Relaxed point defects in HgZn2Cd3Te2Se4 (P-4m2)

Each is one defect in a periodic cell, named by the atoms that it adds and removes. Nearby atoms may have rearranged, and its site needn't be the most stable one. Unless it was free, the lattice is the bulk crystal's, which may come from another functional.

One Cd vacancy (Cd23Hg8Se32Te16Zn16), relaxed in r2SCAN+rVV10:
95
Lattice="8.5987 8.5987 0 -8.5987 8.5987 0 0 17.1975 18.3382" pbc="T T T"
Hg 0 4.275 0.019
Hg -4.298 8.599 0.03
Hg 0 8.599 0.021
Hg 4.298 8.599 0.03
Hg -4.299 12.898 0.041
Hg 0 12.923 0.019
Hg 4.299 12.898 0.041
Hg 0 17.197 0.041
Te 0 2.149 1.812
Te 0 6.442 1.793
Te -4.317 6.454 1.813
Te 4.317 6.454 1.813
Te -4.317 10.743 1.813
Te 4.317 10.743 1.813
Te 0 10.756 1.793
Te 0 15.048 1.812
Zn -2.155 6.431 3.336
Zn 2.155 6.431 3.336
Zn -2.155 10.766 3.336
Zn 2.155 10.766 3.336
Zn -6.457 10.639 3.399
Zn 6.457 10.639 3.399
Zn -2.141 15.157 3.399
Zn 2.141 15.157 3.399
Se -2.166 8.599 4.576
Se 2.166 8.599 4.576
Se -6.464 12.877 4.571
Se -2.135 12.919 4.571
Se 2.135 12.919 4.571
Se 6.464 12.877 4.571
Se -1.977 17.197 4.699
Se 1.977 17.197 4.699
Cd 0 8.599 6.125
Cd -4.299 12.898 6.122
Cd 4.299 12.898 6.122
Cd -4.198 17.197 6.072
Cd 4.198 17.197 6.072
Cd 0 13.031 6.212
Cd 0 21.364 6.212
Se 0 15.307 7.434
Se 0 19.088 7.434
Se 0 10.772 7.621
Se -4.282 15.056 7.64
Se 4.282 15.056 7.64
Se -4.282 19.339 7.64
Se 4.282 19.339 7.64
Se 0 23.623 7.621
Cd -2.008 15.062 9.047
Cd 2.008 15.062 9.047
Cd -2.008 19.333 9.047
Cd 2.008 19.333 9.047
Cd -2.159 10.758 9.149
Cd 2.159 10.758 9.149
Cd -6.439 15.038 9.149
Cd 6.439 15.038 9.149
Se -2.141 12.931 10.667
Se 2.141 12.931 10.667
Se -6.451 17.197 10.695
Se -2.146 17.197 10.661
Se 2.146 17.197 10.661
Se 6.451 17.197 10.695
Se -2.141 21.464 10.667
Se 2.141 21.464 10.667
Cd 0 12.902 12.196
Cd -4.275 17.197 12.186
Cd 0 17.197 12.175
Cd 4.275 17.197 12.186
Cd -4.299 21.497 12.174
Cd 0 21.493 12.196
Cd 4.299 21.497 12.174
Cd 0 25.796 12.216
Se 0 15.053 13.776
Se 0 19.342 13.776
Se -4.299 19.35 13.765
Se 4.299 19.35 13.765
Se -4.3 23.644 13.765
Se 0 23.641 13.781
Se 4.3 23.644 13.765
Se 0 27.952 13.781
Zn -2.15 19.347 15.038
Zn 2.15 19.347 15.038
Zn -6.449 23.647 15.038
Zn -2.158 23.642 15.039
Zn 2.158 23.642 15.039
Zn 6.449 23.647 15.038
Zn -2.158 27.95 15.039
Zn 2.158 27.95 15.039
Te -2.156 21.496 16.571
Te 2.156 21.496 16.571
Te -6.448 25.796 16.571
Te -2.15 25.796 16.567
Te 2.15 25.796 16.567
Te 6.448 25.796 16.571
Te -2.156 30.097 16.571
Te 2.156 30.097 16.571
